Relaxed structures from a DFT study of SiMe3(OMe) adsorbed on dried amorphous SiO2, with strained, exposed Si and 1.4 free OH per nm²

They can include metastable forms and reference structures, such as a clean host or a free molecule. Learned potentials proposed many of the starting structures, and made any amorphous part.

A slab (C4H20O59Si30), relaxed in r2SCAN+rVV10 with the first 34 atoms held:
113
Lattice="12.0481 0 0 -0.1842 12.0409 0 0 0 31" pbc="T T F"
H 6.495 8.504 5
H 1.397 2.37 5.221
H 5.891 4.253 5.189
H 11.44 11.547 5.236
O 0.269 11.591 5.618
O 0.771 2.226 5.933
O 8.161 3.645 6.092
H 10.633 4.226 6.212
Si 6.606 3.958 6.436
Si 6.571 8.685 6.449
Si 0.771 0.764 6.654
O 7.192 10.182 6.744
H 2.94 4.14 6.884
Si 9.444 3.98 7.027
O 5.941 2.668 7.147
O 7.549 7.546 7.092
O 5.076 8.57 7.086
O 2.237 0.405 7.21
O 6.488 5.182 7.481
O 9.145 0.083 7.704
O 11.695 0.874 7.784
O 9.067 5.368 7.81
O 3.884 10.753 7.875
O 9.703 2.679 7.951
Si 7.654 6.183 7.968
Si 7.948 10.878 8
Si 3.326 0.06 8.346
Si 10.2 1.178 8.301
Si 4.285 9.267 8.312
O 8.806 9.659 8.647
O 2.967 8.441 8.835
O 6.863 11.426 9.101
O 5.329 9.28 9.562
O 2.308 11.819 9.685
Si 3.006 4.275 8.364
O 3.078 5.87 8.533
Si 5.363 2.488 8.629
O 4.486 1.138 8.656
O 4.37 3.689 9.02
O 1.779 3.607 9.215
O 6.695 2.576 9.533
O 7.379 6.418 9.545
Si 2.873 7.036 9.602
O 10.398 1.047 9.883
Si 9.163 9.512 10.244
O 1.417 6.791 10.281
O 10.645 10.058 10.553
O 9.188 3.19 10.729
O 4.109 7.115 10.661
Si 7.11 11.607 10.691
Si 7.705 2.531 10.771
Si 1.369 3.277 10.763
O 9.026 7.992 10.776
O 11.817 3.09 10.854
O 8.066 0.958 11.001
Si 10.478 2.201 11.021
Si 7.733 7.033 10.995
Si 5.048 8.423 10.952
O 8.066 10.374 11.079
Si 2.037 0.266 11.167
O 2.101 1.904 11.257
O 6.465 7.91 11.519
O 0.332 11.849 11.465
O 1.763 4.593 11.68
Si 1.194 6.13 11.746
O 5.832 11.778 11.679
Si 11.335 10.679 11.891
O 6.924 3.139 12.025
O 4.283 9.356 12.017
O 8.049 5.922 12.123
O 11.72 6.089 12.319
O 2.827 11.617 12.272
O 10.438 1.46 12.438
O 0.228 9.481 12.493
O 1.935 7.23 12.719
O 10.153 11.144 12.906
Si 3.606 10.41 13.035
Si 6.277 0.028 13.301
Si 9.396 0.494 13.366
Si 1.187 8.534 13.386
O 7.695 11.689 13.516
Si 7.306 2.755 13.557
Si 8.186 5.719 13.736
O 8.653 1.96 13.847
O 6.128 1.588 13.852
Si 11.361 6.305 13.909
O 2.447 9.52 13.865
O 4.847 11.125 13.896
O 9.761 6.086 14.093
O 7.593 4.252 14.2
O 0.056 7.744 14.347
H 9.5 9.276 14.338
H 7.502 7.685 14.522
O 7.264 6.757 14.576
H 10.986 2.258 14.773
O -0.035 5.139 14.846
O 10.129 0.382 15.02
H 0.891 5.249 15.072
H 0.375 10.831 15.051
C 9.159 9.582 15.325
H 8.104 9.854 15.265
C 10.658 1.627 15.592
H 9.271 8.742 16.018
C -0.067 10.678 16.038
Si 10.154 10.987 16
H 11.502 1.364 16.227
H 9.872 2.118 16.157
H 0.132 9.645 16.33
H 0.457 11.33 16.74
H 8.436 11.781 17.583
C 9.482 11.477 17.662
H 10.223 0.243 18.139
H 9.52 10.614 18.332

A slab (C4H20O59Si30), relaxed in r2SCAN+rVV10 with the first 34 atoms held:
113
Lattice="12.0481 0 0 -0.1842 12.0409 0 0 0 31" pbc="T T F"
H 6.495 8.504 5
H 1.397 2.37 5.221
H 5.891 4.253 5.189
H 11.44 11.547 5.236
O 0.269 11.591 5.618
O 0.771 2.226 5.933
O 8.161 3.645 6.092
H 10.633 4.226 6.212
Si 6.606 3.958 6.436
Si 6.571 8.685 6.449
Si 0.771 0.764 6.654
O 7.192 10.182 6.744
H 2.94 4.14 6.884
Si 9.444 3.98 7.027
O 5.941 2.668 7.147
O 7.549 7.546 7.092
O 5.076 8.57 7.086
O 2.237 0.405 7.21
O 6.488 5.182 7.481
O 9.145 0.083 7.704
O 11.695 0.874 7.784
O 9.067 5.368 7.81
O 3.884 10.753 7.875
O 9.703 2.679 7.951
Si 7.654 6.183 7.968
Si 7.948 10.878 8
Si 3.326 0.06 8.346
Si 10.2 1.178 8.301
Si 4.285 9.267 8.312
O 8.806 9.659 8.647
O 2.967 8.441 8.835
O 6.863 11.426 9.101
O 5.329 9.28 9.562
O 2.308 11.819 9.685
Si 3.005 4.275 8.365
O 3.073 5.87 8.536
Si 5.363 2.489 8.629
O 4.485 1.139 8.656
O 4.37 3.691 9.02
O 1.779 3.605 9.214
O 6.695 2.58 9.53
O 7.376 6.42 9.543
Si 2.868 7.037 9.603
O 10.401 1.049 9.883
Si 9.163 9.515 10.246
O 1.413 6.794 10.286
O 10.644 10.059 10.562
O 9.187 3.194 10.727
O 4.103 7.118 10.664
Si 7.112 11.61 10.692
Si 7.705 2.533 10.768
Si 1.368 3.277 10.762
O 9.024 7.993 10.773
O 11.816 3.095 10.851
O 8.068 0.962 10.993
Si 10.477 2.205 11.018
Si 7.736 7.031 10.993
Si 5.048 8.422 10.95
O 8.065 10.374 11.08
Si 2.037 0.265 11.168
O 2.1 1.904 11.258
O 6.456 7.888 11.526
O 0.334 11.847 11.468
O 1.765 4.593 11.679
O 5.839 11.78 11.685
Si 1.194 6.13 11.75
Si 11.336 10.679 11.9
O 6.919 3.14 12.02
O 4.296 9.355 12.023
O 8.055 5.907 12.109
O 11.722 6.088 12.33
O 2.832 11.616 12.271
O 10.442 1.466 12.434
O 0.236 9.481 12.494
O 1.941 7.227 12.723
O 10.163 11.152 12.92
Si 3.614 10.414 13.036
Si 6.289 0.031 13.308
Si 9.407 0.505 13.376
Si 1.192 8.536 13.389
O 7.707 11.703 13.523
Si 7.307 2.762 13.553
Si 8.209 5.729 13.723
O 8.658 1.979 13.839
O 6.132 1.593 13.854
Si 11.37 6.305 13.922
O 2.46 9.515 13.864
O 4.853 11.13 13.898
O 9.775 6.056 14.108
O 7.579 4.268 14.189
H 6.474 6.995 14.317
O 0.066 7.745 14.354
H 9.421 9.363 14.421
O 7.403 6.885 14.53
H 10.992 2.318 14.689
O -0.013 5.144 14.858
H 0.407 10.916 14.896
O 10.163 0.441 15.018
H 0.904 5.28 15.103
C 9.219 9.66 15.448
C 10.71 1.702 15.535
H 8.155 9.888 15.525
C 0.047 10.776 15.917
Si 10.266 11.066 16.014
H 11.586 1.46 16.133
H 9.949 2.2 16.13
H 9.426 8.805 16.099
H 0.281 9.751 16.213
H 0.618 11.446 16.562
C 9.745 11.608 17.717
H 8.701 11.927 17.726
H 10.539 0.374 18.125
H 9.832 10.757 18.399

A slab (C4H20O59Si30), relaxed in r2SCAN+rVV10 with the first 34 atoms held:
113
Lattice="12.0481 0 0 -0.1842 12.0409 0 0 0 31" pbc="T T F"
H 6.495 8.504 5
H 1.397 2.37 5.221
H 5.891 4.253 5.189
H 11.44 11.547 5.236
O 0.269 11.591 5.618
O 0.771 2.226 5.933
O 8.161 3.645 6.092
H 10.633 4.226 6.212
Si 6.606 3.958 6.436
Si 6.571 8.685 6.449
Si 0.771 0.764 6.654
O 7.192 10.182 6.744
H 2.94 4.14 6.884
Si 9.444 3.98 7.027
O 5.941 2.668 7.147
O 7.549 7.546 7.092
O 5.076 8.57 7.086
O 2.237 0.405 7.21
O 6.488 5.182 7.481
O 9.145 0.083 7.704
O 11.695 0.874 7.784
O 9.067 5.368 7.81
O 3.884 10.753 7.875
O 9.703 2.679 7.951
Si 7.654 6.183 7.968
Si 7.948 10.878 8
Si 3.326 0.06 8.346
Si 10.2 1.178 8.301
Si 4.285 9.267 8.312
O 8.806 9.659 8.647
O 2.967 8.441 8.835
O 6.863 11.426 9.101
O 5.329 9.28 9.562
O 2.308 11.819 9.685
Si 3.008 4.276 8.364
O 3.077 5.871 8.536
Si 5.364 2.488 8.629
O 4.485 1.139 8.656
O 4.373 3.691 9.02
O 1.783 3.607 9.215
O 6.696 2.572 9.533
O 7.373 6.419 9.544
Si 2.868 7.037 9.603
O 10.402 1.051 9.883
Si 9.164 9.509 10.244
O 1.413 6.793 10.284
O 10.649 10.047 10.548
O 9.188 3.192 10.726
O 4.102 7.119 10.666
Si 7.114 11.606 10.692
Si 7.708 2.527 10.77
O 11.817 3.102 10.847
Si 1.37 3.281 10.762
O 9.022 7.988 10.772
O 8.074 0.955 10.999
Si 10.482 2.208 11.018
Si 7.733 7.029 10.994
Si 5.046 8.424 10.952
O 8.062 10.367 11.077
Si 2.033 0.266 11.166
O 2.096 1.905 11.258
O 6.453 7.89 11.527
O 0.33 11.844 11.46
O 1.766 4.596 11.681
O 5.838 11.781 11.682
Si 1.195 6.133 11.751
Si 11.33 10.676 11.889
O 6.926 3.131 12.026
O 4.29 9.355 12.026
O 8.049 5.905 12.111
O 11.724 6.09 12.333
O 2.83 11.619 12.268
O 10.448 1.476 12.437
O 0.227 9.482 12.497
O 1.94 7.236 12.719
O 10.136 11.152 12.875
Si 3.607 10.416 13.037
Si 6.283 0.031 13.304
Si 9.411 0.497 13.359
Si 1.188 8.541 13.389
O 7.701 11.699 13.523
Si 7.315 2.755 13.558
Si 8.21 5.725 13.724
O 6.135 1.59 13.859
O 8.663 1.965 13.851
Si 11.369 6.307 13.924
O 2.45 9.525 13.869
O 4.848 11.132 13.897
O 9.773 6.062 14.106
O 7.588 4.261 14.191
H 6.456 6.949 14.342
O 0.07 7.745 14.357
O 7.392 6.871 14.536
H 11.051 2.221 14.649
H 8.542 9.641 14.569
O -0.016 5.146 14.861
O 10.169 0.38 15.009
H 10.218 9.228 14.952
H 0.895 5.292 15.124
C 9.281 9.6 15.367
C 10.79 1.613 15.508
H 11.681 1.326 16.06
H 10.082 2.148 16.136
H 8.933 8.876 16.11
Si 9.524 11.219 16.204
H 7.178 11.981 16.307
H -0.15 10.965 16.864
C 7.999 11.893 17.02
C 10.956 11.146 17.387
H 8.352 0.835 17.465
H 7.677 11.22 17.819
H 11.067 12.038 18.005
H 10.796 10.3 18.06

A slab (C4H20O59Si30), relaxed in r2SCAN+rVV10 with the first 34 atoms held:
113
Lattice="12.0481 0 0 -0.1842 12.0409 0 0 0 31" pbc="T T F"
H 6.495 8.504 5
H 1.397 2.37 5.221
H 5.891 4.253 5.189
H 11.44 11.547 5.236
O 0.269 11.591 5.618
O 0.771 2.226 5.933
O 8.161 3.645 6.092
H 10.633 4.226 6.212
Si 6.606 3.958 6.436
Si 6.571 8.685 6.449
Si 0.771 0.764 6.654
O 7.192 10.182 6.744
H 2.94 4.14 6.884
Si 9.444 3.98 7.027
O 5.941 2.668 7.147
O 7.549 7.546 7.092
O 5.076 8.57 7.086
O 2.237 0.405 7.21
O 6.488 5.182 7.481
O 9.145 0.083 7.704
O 11.695 0.874 7.784
O 9.067 5.368 7.81
O 3.884 10.753 7.875
O 9.703 2.679 7.951
Si 7.654 6.183 7.968
Si 7.948 10.878 8
Si 3.326 0.06 8.346
Si 10.2 1.178 8.301
Si 4.285 9.267 8.312
O 8.806 9.659 8.647
O 2.967 8.441 8.835
O 6.863 11.426 9.101
O 5.329 9.28 9.562
O 2.308 11.819 9.685
Si 2.994 4.28 8.365
O 3.069 5.874 8.538
Si 5.358 2.494 8.63
O 4.487 1.139 8.657
O 4.357 3.69 9.017
O 1.765 3.617 9.219
O 7.38 6.42 9.546
O 6.676 2.606 9.553
Si 2.867 7.039 9.609
O 10.411 1.046 9.88
Si 9.168 9.515 10.243
O 1.419 6.793 10.3
O 10.653 10.059 10.543
O 9.196 3.195 10.705
O 4.104 7.122 10.667
Si 7.116 11.611 10.69
Si 7.713 2.536 10.768
Si 1.372 3.287 10.771
O 9.026 7.995 10.774
O 11.821 3.086 10.889
O 8.072 0.964 10.973
Si 10.475 2.2 11.015
Si 7.737 7.035 10.996
Si 5.047 8.428 10.954
O 8.071 10.377 11.077
Si 2.041 0.276 11.164
O 2.115 1.914 11.253
O 6.457 7.895 11.525
O 0.331 11.873 11.46
O 1.769 4.598 11.691
O 5.845 11.789 11.685
Si 1.208 6.14 11.773
Si 11.348 10.683 11.878
O 4.292 9.364 12.025
O 6.982 3.124 12.059
O 8.055 5.913 12.117
O 2.832 11.63 12.271
O 10.401 1.459 12.429
O 11.735 6.098 12.351
O 0.269 9.503 12.462
O 1.949 7.253 12.729
O 10.169 11.145 12.891
Si 3.613 10.426 13.038
Si 6.294 0.033 13.308
Si 9.413 0.474 13.388
Si 1.2 8.56 13.388
O 7.712 11.69 13.506
Si 7.367 2.744 13.591
Si 8.224 5.737 13.73
H 0.044 2.479 13.809
O 6.172 1.589 13.873
O 8.707 1.947 13.939
Si 11.387 6.356 13.939
O 2.457 9.547 13.878
O 4.854 11.143 13.897
O 9.787 6.077 14.112
H 0.925 1.018 14.205
O 7.642 4.259 14.209
O 0.048 7.807 14.343
H 6.46 6.932 14.393
O 7.405 6.875 14.548
C 0.44 1.897 14.64
H 11.793 4.411 14.929
O 0.113 5.297 14.904
O 10.116 0.259 15.069
H 1.217 2.48 15.145
H 9.015 10.444 15.078
H 10.77 10.393 15.364
C 9.847 10.924 15.582
H 9.754 3.413 15.712
Si 11.191 1.397 15.864
C 10.184 2.807 16.509
H 9.662 10.983 16.651
H 0.294 11.618 16.932
H 9.354 2.446 17.122
H 10.809 3.445 17.142
C 11.982 0.463 17.262
H 0.664 1.138 17.72
H 11.281 0.169 18.045

A slab (C4H20O59Si30), relaxed in r2SCAN+rVV10 with the first 34 atoms held:
113
Lattice="12.0481 0 0 -0.1842 12.0409 0 0 0 31" pbc="T T F"
H 6.495 8.504 5
H 1.397 2.37 5.221
H 5.891 4.253 5.189
H 11.44 11.547 5.236
O 0.269 11.591 5.618
O 0.771 2.226 5.933
O 8.161 3.645 6.092
H 10.633 4.226 6.212
Si 6.606 3.958 6.436
Si 6.571 8.685 6.449
Si 0.771 0.764 6.654
O 7.192 10.182 6.744
H 2.94 4.14 6.884
Si 9.444 3.98 7.027
O 5.941 2.668 7.147
O 7.549 7.546 7.092
O 5.076 8.57 7.086
O 2.237 0.405 7.21
O 6.488 5.182 7.481
O 9.145 0.083 7.704
O 11.695 0.874 7.784
O 9.067 5.368 7.81
O 3.884 10.753 7.875
O 9.703 2.679 7.951
Si 7.654 6.183 7.968
Si 7.948 10.878 8
Si 3.326 0.06 8.346
Si 10.2 1.178 8.301
Si 4.285 9.267 8.312
O 8.806 9.659 8.647
O 2.967 8.441 8.835
O 6.863 11.426 9.101
O 5.329 9.28 9.562
O 2.308 11.819 9.685
Si 2.985 4.294 8.354
O 3.081 5.886 8.517
Si 5.342 2.503 8.633
O 4.484 1.141 8.651
O 4.338 3.696 9.008
O 1.75 3.643 9.204
O 6.598 2.635 9.64
O 7.393 6.403 9.551
Si 2.864 7.039 9.598
O 10.464 1.079 9.87
O 1.404 6.789 10.257
Si 9.105 9.524 10.278
O 9.169 3.245 10.541
O 4.092 7.12 10.668
O 10.521 10.167 10.726
Si 7.068 11.621 10.683
Si 7.735 2.516 10.756
Si 1.373 3.323 10.761
O 9.012 7.993 10.785
O 8.118 0.936 10.868
Si 10.459 2.302 10.92
O 11.813 3.163 10.875
Si 7.739 7.001 11.017
Si 5.05 8.418 10.956
O 7.949 10.335 11.085
Si 2.027 0.292 11.161
O 2.093 1.933 11.23
O 6.447 7.854 11.522
O 0.308 11.915 11.493
O 5.788 11.925 11.642
O 1.789 4.629 11.675
Si 1.201 6.168 11.745
O 4.307 9.391 12.003
Si 11.329 10.764 12.008
O 8.071 5.872 12.13
O 7.204 2.976 12.183
O 10.22 1.606 12.339
O 11.735 6.112 12.324
O 2.817 11.635 12.257
O 0.216 9.564 12.565
O 1.934 7.312 12.666
H 4.383 5.679 12.928
Si 3.606 10.431 13.021
O 10.248 11.34 13.135
Si 9.322 0.532 13.218
Si 6.254 0.08 13.277
O 7.688 11.723 13.317
Si 1.193 8.577 13.41
Si 7.517 2.659 13.747
Si 8.262 5.708 13.759
Si 11.414 6.332 13.927
O 2.464 9.555 13.867
O 4.846 11.173 13.863
O 6.24 1.581 13.982
C 4.28 5.558 14.006
O 9.825 6.066 14.109
O 8.808 1.761 14.232
H 3.23 5.361 14.237
O 7.799 4.184 14.275
H 4.879 4.702 14.334
O 0.082 7.77 14.349
H 6.422 6.821 14.479
O 4.727 6.76 14.636
O 7.404 6.798 14.555
O 0.169 5.24 14.831
H 11.805 4.38 14.935
H 5.006 9.409 16.036
H 2.043 6.398 16.18
Si 4.466 7.015 16.278
H 2.268 8.149 16.26
H 6.451 8.475 16.443
C 2.647 7.192 16.624
C 5.384 8.584 16.645
H 6.213 5.391 16.928
H 4.613 4.638 17.002
C 5.169 5.557 17.204
H 2.471 7.165 17.703
H 5.262 8.864 17.694
H 5.131 5.728 18.283
